Relaxed point defects in Mg2SnGeN4 (Pmn21)

Each is one defect in a periodic cell, named by the atoms that it adds and removes. Nearby atoms may have rearranged, and its site needn't be the most stable one. Unless it was free, the lattice is the bulk crystal's, which may come from another functional.

One interstitial Pd atom (Ge8Mg16N32PdSn8, charge +2), loosely relaxed in r2SCAN:
65
Lattice="6.5318 5.8556 -5.3288 6.5318 -5.8556 -5.3288 -6.5318 5.8556 -5.3288" pbc="T T T"
Pd 6.539 5.803 -14.22
Mg 4.77 4.697 -13.073
N 4.928 6.842 -12.86
N 3.15 3.657 -12.713
N 6.528 3.797 -12.526
Mg 1.627 1.016 -10.745
Mg 4.899 0.972 -10.679
Mg 8.167 0.971 -10.68
Mg 11.439 1.014 -10.741
Ge 6.531 3.829 -10.665
Mg 1.659 6.815 -10.668
Mg 4.945 6.817 -10.686
Sn 3.217 3.806 -10.645
N 4.987 4.807 -10.153
N 6.533 2.062 -10.066
N 0.001 2.239 -10.139
N 1.535 4.857 -10.07
N 0.001 7.909 -10.116
N 3.254 1.906 -9.911
N 9.811 1.903 -9.908
N 3.291 7.788 -9.92
Ge 3.257 1.908 -8.06
Ge 9.81 1.906 -8.057
Mg 4.898 -0.976 -8.006
Mg 8.165 -0.977 -8.006
Sn 6.532 1.936 -8.015
Sn 0.002 2.324 -8.049
Mg 4.902 4.841 -8.047
Mg -1.679 4.937 -7.994
Mg 1.68 4.937 -7.997
Sn 0 7.801 -8.038
Ge 3.304 7.762 -8.043
Mg 1.759 -1.155 -7.718
N 1.609 0.988 -7.53
N 4.832 6.823 -7.472
N 3.381 -2.199 -7.384
N 4.761 0.989 -7.412
N 8.303 0.988 -7.413
N -3.25 3.693 -7.419
N 3.252 3.694 -7.421
N -1.762 6.885 -7.428
N 1.763 6.885 -7.429
N 6.532 -1.91 -7.28
N 6.533 3.854 -7.289
N 0.001 4.106 -7.187
Ge 6.532 -1.862 -5.42
Mg 1.589 0.962 -5.353
Ge 6.533 3.783 -5.446
Sn 3.321 -2.055 -5.315
Mg 4.875 0.96 -5.339
Sn -3.236 3.826 -5.337
Sn 3.237 3.826 -5.34
Ge 0 3.951 -5.321
N 1.548 -1.051 -4.832
N 0 2.152 -4.79
N -5.064 4.815 -4.756
N 5.067 4.813 -4.75
N 4.998 -0.998 -4.739
N -1.549 4.858 -4.744
N 1.55 4.857 -4.744
N 3.242 1.933 -4.592
Mg 1.633 -1.015 -2.721
Ge 3.23 1.908 -2.714
Sn -0.001 2.033 -2.708
N 1.701 0.968 -2.147

One interstitial Pd atom (Ge8Mg16N32PdSn8, charge +4), loosely relaxed in r2SCAN:
65
Lattice="6.5318 5.8556 -5.3288 6.5318 -5.8556 -5.3288 -6.5318 5.8556 -5.3288" pbc="T T T"
Mg 4.862 4.808 -13.408
N 3.243 3.692 -12.844
N 6.511 3.987 -12.567
N 4.553 6.69 -12.626
Sn 3.399 3.884 -10.824
Mg 1.615 0.876 -10.733
Mg 4.927 0.937 -10.71
Mg 11.421 0.938 -10.703
Ge 6.555 3.918 -10.7
Mg 8.155 1.025 -10.62
Mg 1.61 6.828 -10.634
Mg 4.84 6.785 -10.538
N 6.487 2.128 -10.091
N 5.026 4.817 -10.051
N -0.001 7.966 -10.072
N 1.564 4.678 -9.989
N 9.839 1.927 -9.882
N 0.071 2.149 -9.939
N 3.23 7.781 -9.869
N 3.182 2 -9.836
Pd 1.63 2.976 -8.734
Mg 4.944 -1.046 -8.058
Mg 8.158 -0.993 -8.07
Mg 1.641 -0.979 -8.041
Ge 9.695 1.917 -8.023
Sn 6.575 2.028 -8.029
Mg -1.648 4.874 -8.02
Mg 4.918 4.889 -7.996
Sn -0.021 7.945 -8.007
Ge 3.271 7.876 -8.014
Ge 3.511 1.792 -7.928
Sn -0.359 1.817 -7.811
Mg 1.666 5.173 -7.767
N 1.718 1.13 -7.517
N 3.254 3.651 -7.476
N 3.291 -2.06 -7.434
N 4.949 0.895 -7.377
N 8.214 0.96 -7.409
N -3.242 3.684 -7.431
N 0.06 3.817 -7.356
N -1.729 6.873 -7.438
N 4.798 6.893 -7.442
N 6.563 -1.991 -7.26
N 1.725 7.057 -7.338
N 6.525 3.899 -7.245
Sn 3.261 -2.026 -5.365
Ge 6.453 -1.94 -5.424
Sn -3.276 3.794 -5.364
Ge 0.027 3.877 -5.388
Ge 6.549 3.874 -5.381
Mg 4.944 0.939 -5.276
Mg 1.632 0.955 -5.343
Sn 3.276 3.8 -5.319
N 1.543 4.839 -4.867
N 1.549 -1.022 -4.78
N 4.994 -1.042 -4.756
N -0.012 2.092 -4.842
N -4.992 4.807 -4.776
N -1.511 4.802 -4.846
N 5.001 4.818 -4.82
N 3.268 1.897 -4.615
Mg 1.65 -1.001 -2.688
Ge 3.259 1.89 -2.74
Sn 0.014 1.974 -2.739
N 1.729 0.989 -2.126

One interstitial Pd atom (Ge8Mg16N32PdSn8), relaxed in r2SCAN:
65
Lattice="6.5318 5.8556 -5.3288 6.5318 -5.8556 -5.3288 -6.5318 5.8556 -5.3288" pbc="T T T"
Mg 4.935 4.872 -13.347
Ge 3.278 7.799 -13.316
N 3.326 3.723 -12.795
N 4.828 6.866 -12.77
N 6.55 3.889 -12.573
Mg 1.65 0.973 -10.675
Sn 3.326 3.839 -10.732
Ge 6.56 3.897 -10.707
Mg 1.603 6.774 -10.685
Mg 4.929 6.794 -10.693
Mg 8.182 0.962 -10.63
Mg 11.445 0.981 -10.642
Mg 4.939 1.031 -10.465
N 1.592 4.792 -10.153
N 0.011 2.114 -10.107
N 6.596 2.138 -10.069
N 5.042 4.823 -10.094
N 0.037 8.034 -10.134
N 3.247 1.968 -9.922
N 9.819 1.96 -9.869
N 3.268 7.644 -9.865
Pd -0.812 5.395 -8.976
Ge 3.263 1.988 -8.063
Mg 8.236 -0.992 -8.012
Mg 1.621 -0.95 -7.97
Sn 0.008 2.043 -8.03
Sn 6.596 2.07 -8.008
Mg 1.653 4.875 -8.019
Mg 4.9 4.878 -8.012
Ge 3.286 7.719 -8.001
Sn 0.035 7.836 -8.033
Mg 4.936 -0.995 -7.832
N 4.831 1.083 -7.568
N 3.228 -2.179 -7.535
N 6.658 -2.039 -7.359
N 1.752 1.044 -7.429
N 8.275 0.987 -7.437
N 3.273 3.752 -7.422
N 1.759 6.843 -7.37
N 4.835 6.847 -7.392
N -1.715 6.919 -7.277
N -3.371 3.642 -7.226
N 0.023 3.905 -7.174
N 6.545 3.969 -7.245
Mg -1.815 4.85 -6.997
Ge 6.593 -2.001 -5.483
N 4.964 -0.996 -5.514
Mg 4.899 1.081 -5.494
Sn 3.24 -2.053 -5.427
Ge 6.523 3.959 -5.375
Mg 1.674 0.957 -5.346
Ge 0.054 3.848 -5.286
Sn 3.275 3.846 -5.349
Sn -3.397 3.714 -5.122
N 1.56 -1.028 -4.774
N 0.023 2.057 -4.773
N -1.569 4.791 -4.83
N 4.988 4.855 -4.764
N 1.551 4.83 -4.741
N -5.037 4.877 -4.705
N 3.295 1.943 -4.578
Mg 1.694 -0.997 -2.677
Sn 0.049 1.923 -2.709
Ge 3.311 1.932 -2.701
N 1.796 0.975 -2.1

One interstitial Pd atom (Ge8Mg16N32PdSn8, charge +1, atomic moments summing to 0.9 μB), relaxed in r2SCAN:
65
Lattice="6.5318 5.8556 -5.3288 6.5318 -5.8556 -5.3288 -6.5318 5.8556 -5.3288" pbc="T T T"
Mg 4.907 4.89 -13.331
N 3.299 3.715 -12.764
N 4.823 6.879 -12.767
N 6.54 3.95 -12.55
Mg 1.643 0.962 -10.673
Sn 3.272 3.841 -10.698
Ge 6.536 3.915 -10.684
Mg 1.597 6.791 -10.687
Mg 4.916 6.803 -10.692
Mg 8.169 0.966 -10.628
Mg 11.426 0.966 -10.646
Mg 4.929 1.025 -10.54
N -0.003 2.096 -10.118
N 6.568 2.141 -10.083
N 1.47 4.793 -10.105
N 4.996 4.831 -10.089
N 0.029 8.042 -10.124
N 3.248 1.96 -9.924
N 9.806 1.954 -9.878
N 3.258 7.667 -9.866
Pd -0.504 5.533 -8.891
Ge 3.277 1.96 -8.058
Mg 4.915 -0.993 -7.965
Mg 8.214 -0.994 -8.023
Mg 1.636 -0.938 -7.971
Ge 9.804 1.933 -8.004
Sn 0.013 2.026 -8.039
Sn 6.58 2.053 -8.014
Mg 4.916 4.875 -8.008
Ge 3.294 7.741 -8
Sn 0.071 7.945 -8.024
Mg 1.746 4.854 -7.921
N 3.25 -2.159 -7.496
N 4.833 1.039 -7.547
N 6.597 -2.027 -7.383
N 1.754 1.044 -7.434
N 8.271 0.982 -7.436
N 3.325 3.718 -7.411
N 4.825 6.842 -7.396
N -1.692 6.873 -7.4
N 1.754 6.865 -7.373
N -3.356 3.652 -7.282
N 0.069 3.884 -7.172
N 6.551 3.953 -7.248
Mg -1.772 4.805 -7.066
Ge 6.547 -2.053 -5.534
Mg 4.906 1.061 -5.48
Sn 3.229 -2.045 -5.401
Mg 1.661 0.957 -5.355
Ge 6.519 3.961 -5.381
N 4.988 -1.001 -5.267
Ge 0.062 3.836 -5.291
Sn 3.292 3.827 -5.34
Sn -3.402 3.719 -5.184
N -1.571 4.789 -4.876
N 1.543 -1.02 -4.764
N 0.016 2.052 -4.771
N 1.56 4.823 -4.755
N 4.988 4.848 -4.75
N -5.034 4.866 -4.709
N 3.29 1.924 -4.58
Mg 1.681 -0.994 -2.677
Sn 0.035 1.91 -2.717
Ge 3.287 1.929 -2.713
N 1.785 0.979 -2.094

One interstitial Pd atom (Ge8Mg16N32PdSn8, charge +3, atomic moments summing to 0.9 μB), loosely relaxed in r2SCAN:
65
Lattice="6.5318 5.8556 -5.3288 6.5318 -5.8556 -5.3288 -6.5318 5.8556 -5.3288" pbc="T T T"
Pd 6.533 5.803 -14.142
Mg 4.683 4.746 -13.072
N 4.922 6.863 -12.831
N 3.123 3.658 -12.696
N 6.531 3.922 -12.613
Mg 1.656 1.01 -10.747
Mg 4.907 0.994 -10.677
Mg 8.158 0.993 -10.677
Mg 11.409 1.009 -10.745
Ge 6.532 3.909 -10.689
Mg 1.644 6.814 -10.666
Mg 4.935 6.839 -10.664
Sn 3.211 3.807 -10.633
N 4.975 4.831 -10.165
N 0.001 2.145 -10.056
N 6.532 2.131 -10.115
N 0.001 7.933 -10.126
N 1.52 4.836 -10.049
N 3.261 1.913 -9.898
N 9.804 1.913 -9.896
N 3.277 7.8 -9.915
Ge 3.271 1.925 -8.051
Mg 4.897 4.851 -8.052
Sn 0.001 7.847 -8.062
Mg 4.927 -0.975 -7.98
Mg 8.138 -0.975 -7.98
Ge 9.795 1.925 -8.05
Sn 6.533 1.972 -8.04
Sn 0.001 2.344 -7.968
Mg -1.675 4.968 -7.978
Mg 1.676 4.968 -7.979
Ge 3.304 7.775 -8.039
Mg 1.849 -1.109 -7.736
N 1.613 1.007 -7.502
N 4.823 6.822 -7.472
N 3.41 -2.197 -7.368
N 4.779 1.002 -7.416
N 8.287 1.002 -7.416
N -3.245 3.709 -7.405
N 3.247 3.709 -7.407
N -1.743 6.93 -7.424
N 1.745 6.93 -7.424
N 6.533 3.881 -7.289
N 6.532 -1.956 -7.234
N 0.001 4.142 -7.161
Ge 6.533 -1.908 -5.382
Ge 6.532 3.806 -5.448
Sn 3.323 -2.05 -5.304
Mg 1.599 0.984 -5.335
Mg 4.89 0.958 -5.337
Sn -3.227 3.836 -5.324
Sn 3.228 3.835 -5.326
Ge 0.001 3.977 -5.296
N 1.558 -1.025 -4.838
N 0.001 2.17 -4.789
N 5.014 -1.02 -4.72
N -5.073 4.844 -4.73
N 5.074 4.843 -4.729
N -1.549 4.88 -4.722
N 1.551 4.879 -4.721
N 3.256 1.944 -4.586
Mg 1.637 -1.005 -2.724
Ge 3.23 1.92 -2.711
Sn 0.001 2.013 -2.71
N 1.711 0.966 -2.144
